Relaxed surfaces of GaTi3O12Tl9 (P1)

Miller indices refer to the conventional cell with roughly a = 12.7 Å, b = 7.5 Å, c = 9.8 Å, alpha = 90.0°, beta = 90.3°, gamma = 90.0°. A slab's termination, or an adsorbate's site, needn't be the most stable one. Unless it was free, the lattice is the bulk crystal's, which may come from another functional.

A (100) slab (2 Ga, 24 O, 6 Ti and 18 Tl atoms), relaxed in r2SCAN with the first 24 atoms held:
50
Lattice="7.664 0 0 0.0014 9.9481 0 0 0 29.0743" pbc="T T F"
O 1.917 4.716 12.417
O 5.749 4.661 12.454
Ti 0.002 4.689 12.968
Ti 3.833 4.686 12.965
Tl 1.915 1.473 13.084
Tl 5.75 1.489 13.078
O 0.028 3.034 13.711
O 3.806 3.029 13.705
Tl 1.925 7.582 13.722
Tl 5.741 7.596 13.725
O 3.835 5.956 14.224
O 7.663 5.968 14.217
O 1.919 1.013 15.56
O 5.745 1.025 15.574
Tl 0.007 2.641 16.14
Tl 3.826 2.657 16.127
O 1.9 7.985 16.091
O 5.768 7.989 16.09
Tl 0.004 6.468 16.752
Tl 3.832 6.483 16.764
Ti 1.92 9.667 16.794
Ti 5.747 9.669 16.796
O 3.832 9.666 17.239
O 0.002 9.706 17.279
Tl 0.384 5.968 8.013
Tl 3.757 3.129 8.116
O 5.683 4.019 9.249
O 1.897 4.123 9.156
Tl 0.073 2.643 9.764
O 5.991 6.898 9.791
O 1.712 6.995 9.857
Tl 3.816 8.102 10.404
Ti 5.741 5.263 10.524
Ga 1.959 5.297 10.585
Tl 7.65 8.407 10.667
O 7.637 5.017 10.993
O 3.865 5.495 11.077
O 1.946 0.455 18.688
O 5.721 9.913 18.765
Ga 0.039 0.246 19.151
Ti 3.825 0.217 19.218
Tl 5.729 3.381 19.195
Tl 1.896 3.057 19.45
O 7.455 1.923 19.93
O 4.072 1.825 19.999
Tl 5.81 7.508 19.971
O 3.754 8.879 20.45
O 7.655 8.98 20.548
Tl 1.839 7.862 21.471
Tl 6.16 0.842 21.752

A (10-1) slab (4 Ga, 48 O, 12 Ti and 36 Tl atoms), relaxed in r2SCAN with the first 42 atoms held:
100
Lattice="7.664 0 0 -0.0019 16.1898 0 0 0 30.4441" pbc="T T F"
Ti 1.918 1.165 11.568
Ti 5.745 1.163 11.568
Tl 1.923 4.871 11.795
Tl 5.74 4.86 11.804
Ga 1.924 8.806 11.921
Ti 5.741 8.819 11.946
Tl 1.866 12.923 12.637
Tl 5.799 13.033 12.641
O 5.745 1.333 13.347
O 1.918 1.351 13.346
O 1.913 8.376 13.731
O 5.749 8.462 13.741
Tl 0.027 6.903 13.926
Tl 3.804 6.913 14.016
Tl 0.005 16.087 14.28
Tl 3.823 16.087 14.301
Tl 1.915 3.03 15.224
Tl 5.75 3.024 15.24
Tl 1.873 10.277 15.22
Tl 5.807 10.308 15.346
O 0.027 1.58 16.076
O 3.806 1.588 16.075
O 0.02 8.988 16.492
O 3.812 9.009 16.538
Tl 5.854 7.147 16.72
Tl 1.797 7.2 16.724
Tl 3.829 13.245 16.939
Tl 0.002 13.263 16.935
Ti 0.002 1.156 17.84
Ti 3.832 1.16 17.839
Tl 0.036 4.742 17.974
Tl 3.792 4.807 17.961
O 5.749 1.58 18.132
O 3.832 15.578 18.075
O 7.661 15.575 18.089
O 1.916 1.575 18.198
Ti 3.827 9.09 18.335
Ga 0.001 9.122 18.366
O 1.944 9.403 18.699
O 5.718 9.413 18.675
O 3.841 7.347 18.894
O 7.654 7.309 18.877
Tl 1.908 8.875 7.395
Tl 5.755 8.957 7.635
Tl 5.754 0.537 7.859
Tl 1.862 16.165 7.896
Tl 5.913 13.332 8.109
O 0.06 7.693 8.323
O 3.769 7.709 8.321
O 4.096 15.05 8.63
O 7.418 15.175 8.595
Tl 0.026 3.304 9.044
Tl 3.8 3.296 9.045
Ti 0.007 7.202 10.032
Ti 3.824 7.21 10.027
Tl 3.78 11.132 10.049
Tl 0.074 11.17 10.046
O 3.85 5.41 10.264
O 7.644 5.403 10.274
O 5.747 7.625 10.288
O 1.915 7.553 10.416
Ti 3.858 15.116 10.422
Ga 7.645 15.134 10.458
O 1.945 15.607 10.46
O 5.768 2.705 10.591
O 1.897 2.734 10.665
O 5.712 15.492 10.856
O 0.014 13.401 11.117
O 3.803 13.432 11.078
O 0.013 0.678 11.373
O 3.822 0.743 11.353
O 1.908 10.607 11.486
O 5.763 10.566 11.61
O 3.866 8.345 11.699
O 7.626 8.314 11.719
O 1.853 12.883 18.528
O 5.809 12.882 18.531
O 3.83 10.98 19.041
O -0.001 10.808 19.338
Ti 1.946 11.298 19.416
Ti 5.715 11.296 19.415
O 7.632 2.342 19.466
O 1.881 4.524 19.504
O 3.866 2.211 19.639
O 5.771 4.494 19.58
Tl 1.918 15.002 19.679
Tl 5.747 14.992 19.681
Ga 1.932 2.682 19.792
Ti 5.753 2.714 19.827
Tl 1.896 6.916 20.481
Tl 5.794 6.962 20.499
O 2.022 11.595 21.163
O 5.639 11.584 21.164
O 1.737 2.312 21.61
O 5.953 2.377 21.602
Tl 0.202 4.192 21.993
Tl 0.003 10.425 22.023
Tl 0.015 0.706 22.108
Tl 3.798 1.171 22.179
Tl 3.834 12.588 22.353

A (101) slab (4 Ga, 48 O, 12 Ti and 36 Tl atoms), relaxed in r2SCAN with the first 30 atoms held:
100
Lattice="7.664 0 0 0.0009 16.2548 0 0 0 29.649" pbc="T T F"
Tl 0.01 15.437 11.799
Tl 3.828 15.457 11.804
Tl 0.031 6.696 12.766
Tl 3.807 6.785 12.779
O 0 2.745 13.239
O 3.836 2.732 13.233
Tl 1.8 9.48 13.172
Tl 5.858 9.464 13.223
O 3.844 11.619 13.568
O 7.657 11.593 13.6
Tl 1.926 4.128 14.207
Tl 5.743 4.134 14.22
Tl 5.804 13.092 14.351
Tl 1.871 13.06 14.457
Tl 0.005 1.053 15.192
Tl 3.833 1.053 15.211
Tl 3.795 10.085 15.797
Tl 0.04 10.082 15.864
O 1.901 2.508 15.982
O 5.769 2.512 15.984
O 1.91 11.436 16.421
O 5.761 11.56 16.491
Tl 1.918 6.993 16.84
Tl 5.753 7.007 16.849
Ti 1.921 2.989 17.741
Ti 5.748 2.989 17.743
Tl 1.878 14.907 17.661
Tl 5.812 15.036 17.662
Ga 1.929 11.346 18.268
Ti 5.745 11.374 18.261
Tl 3.834 13.081 6.7
Tl 0.067 5.715 7.232
Tl 3.756 4.332 7.63
Tl 0.007 11.496 7.658
O 2.025 12.795 8.204
O 5.646 12.804 8.202
O 1.86 5.279 8.614
O 5.814 5.367 8.686
Tl 1.895 0.891 8.995
Tl 5.773 0.906 9.023
Tl 1.888 8.708 9.791
Tl 5.783 8.834 9.805
Ti 1.937 13.193 9.936
Ti 5.732 13.195 9.934
O 0.002 12.702 10.149
O 1.868 14.966 10.237
O 5.802 14.968 10.247
Ga 1.899 5.177 10.43
Ti 5.759 5.198 10.43
O 3.834 12.953 10.354
O 0.033 1.335 10.606
O 3.804 1.351 10.568
O 3.867 4.827 10.76
O 7.63 4.895 10.946
O 5.756 3.294 11.13
O 1.914 3.368 11.177
O 5.722 6.884 11.225
O 1.935 6.845 11.303
Ti 3.832 2.934 11.442
O 0.021 9.662 11.41
O 3.812 9.754 11.361
Ti 0.006 2.937 11.463
O 1.932 11.917 11.527
O 5.735 11.896 11.508
Ga 0.003 11.521 11.692
Ti 3.83 11.522 11.742
O 3.835 2.614 18.013
O 0.002 2.592 18.059
O 1.914 4.754 18.066
O 5.755 4.752 18.054
O 3.77 7.459 18.447
O 0.069 7.453 18.46
O 3.873 11.001 18.648
O 7.629 11.006 18.661
O 5.753 9.411 18.832
O 1.918 12.991 19.137
O 5.752 13.023 19.078
O 1.919 9.569 19.168
Ti 3.871 9.074 19.277
Ti 7.635 9.072 19.283
O 3.867 15.822 19.307
O 7.642 15.759 19.345
O 1.946 1.785 19.365
O 5.723 1.819 19.404
Ga 0.003 1.353 19.517
Ti 3.832 1.334 19.563
Tl 0.011 5.36 19.632
Tl 3.826 5.374 19.636
Tl 0.028 12.836 20.582
Tl 3.808 12.923 20.595
O 3.973 8.802 21.027
O 7.533 8.81 21.034
Tl 5.865 15.691 21.287
Tl 1.757 15.769 21.35
O 0.034 1.528 21.399
O 3.809 1.548 21.379
Tl 1.879 3.033 21.907
Tl 5.797 2.989 21.898
Tl 1.927 9.863 21.936
Tl 5.753 7.777 22.228

A (001) slab (4 Ga, 48 O, 12 Ti and 36 Tl atoms), relaxed in r2SCAN with the first 66 atoms held:
100
Lattice="7.664 0 0 -0.0005 12.814 0 0 0 36.4239" pbc="T T F"
O 3.834 3.891 11.837
O 7.662 3.898 11.85
Tl 0.003 1.365 12.359
Tl 3.831 1.353 12.375
O 1.914 8.355 12.836
O 5.75 8.428 12.79
Tl 1.875 10.769 12.842
Tl 5.808 10.87 12.922
Tl 1.924 4.4 13.462
Tl 5.741 4.396 13.475
O 1.899 2.032 13.874
O 5.767 2.034 13.878
Tl 0.029 7.312 13.894
Tl 3.805 7.375 13.959
O 0.021 10.534 14.637
O 3.813 10.579 14.661
O 0.002 0.851 15.6
O 3.832 0.891 15.56
Ti 1.92 1.336 15.56
Ti 5.746 1.335 15.561
Tl 5.856 9.222 15.949
Tl 1.798 9.266 15.919
Ti 3.828 11.747 16.029
Ga 0.003 11.791 16.033
O 1.945 12.218 16.124
O 5.72 12.211 16.098
O 1.92 2.576 16.848
O 5.746 2.562 16.86
Tl 1.916 5.054 17.298
Tl 5.751 5.059 17.314
O 3.842 10.715 17.541
O 7.655 10.675 17.55
Tl 0.038 8.094 18.416
Tl 3.794 8.138 18.366
Tl 0.008 2.003 18.479
Tl 3.827 2.016 18.495
O 0.029 4.433 18.861
O 3.807 4.439 18.856
Tl 1.869 11.31 19.126
Tl 5.802 11.401 19.062
O 1.908 8.824 19.686
O 5.759 8.879 19.816
Ti 0.003 5.183 20.513
Ti 3.833 5.186 20.51
O 1.917 5.734 20.538
O 5.75 5.697 20.483
Ga 1.927 7.623 21.091
Ti 5.743 7.649 21.103
O 3.867 7.116 21.17
O 7.632 7.112 21.182
O 0 3.94 21.798
O 3.836 3.933 21.785
Tl 0.005 1.406 22.308
Tl 3.833 1.394 22.323
O 5.752 8.47 22.738
O 1.916 8.396 22.784
Tl 1.876 10.81 22.79
Tl 5.81 10.912 22.87
Tl 1.926 4.441 23.41
Tl 5.742 4.437 23.423
O 1.9 2.073 23.822
O 5.769 2.075 23.826
Tl 0.03 7.353 23.842
Tl 3.806 7.416 23.907
O 0.023 10.575 24.586
O 3.815 10.62 24.609
Tl 5.752 3.74 7.702
Tl 1.939 5.623 7.846
Tl 0.033 9.102 8.399
O 3.892 4.598 8.903
O 7.606 4.611 8.902
Tl 3.767 10.049 9.15
O 1.926 8.747 9.719
O 5.733 8.76 9.844
O 1.918 5.71 10.531
Ti 3.852 5.184 10.591
Ti 7.647 5.184 10.591
O 5.748 5.64 10.701
Ga 1.926 7.58 11.119
Ti 5.739 7.577 11.153
O 3.852 7.068 11.33
O 7.645 7.077 11.299
O 0.004 0.95 25.527
O 3.834 0.986 25.502
Ti 1.921 1.436 25.502
Ti 5.749 1.432 25.501
Ti 3.83 11.832 25.915
Ga 0.007 11.885 25.889
O 1.946 12.316 26.102
O 5.723 12.301 26.068
Tl 1.768 9.297 26.155
Tl 5.889 9.287 26.16
O 1.916 2.826 26.628
O 5.755 2.817 26.634
Tl 0 4.271 26.912
Tl 3.838 4.268 26.913
O 0.002 10.875 27.487
O 3.84 10.895 27.485
Tl 1.875 11.871 28.707
Tl 5.797 11.877 28.701
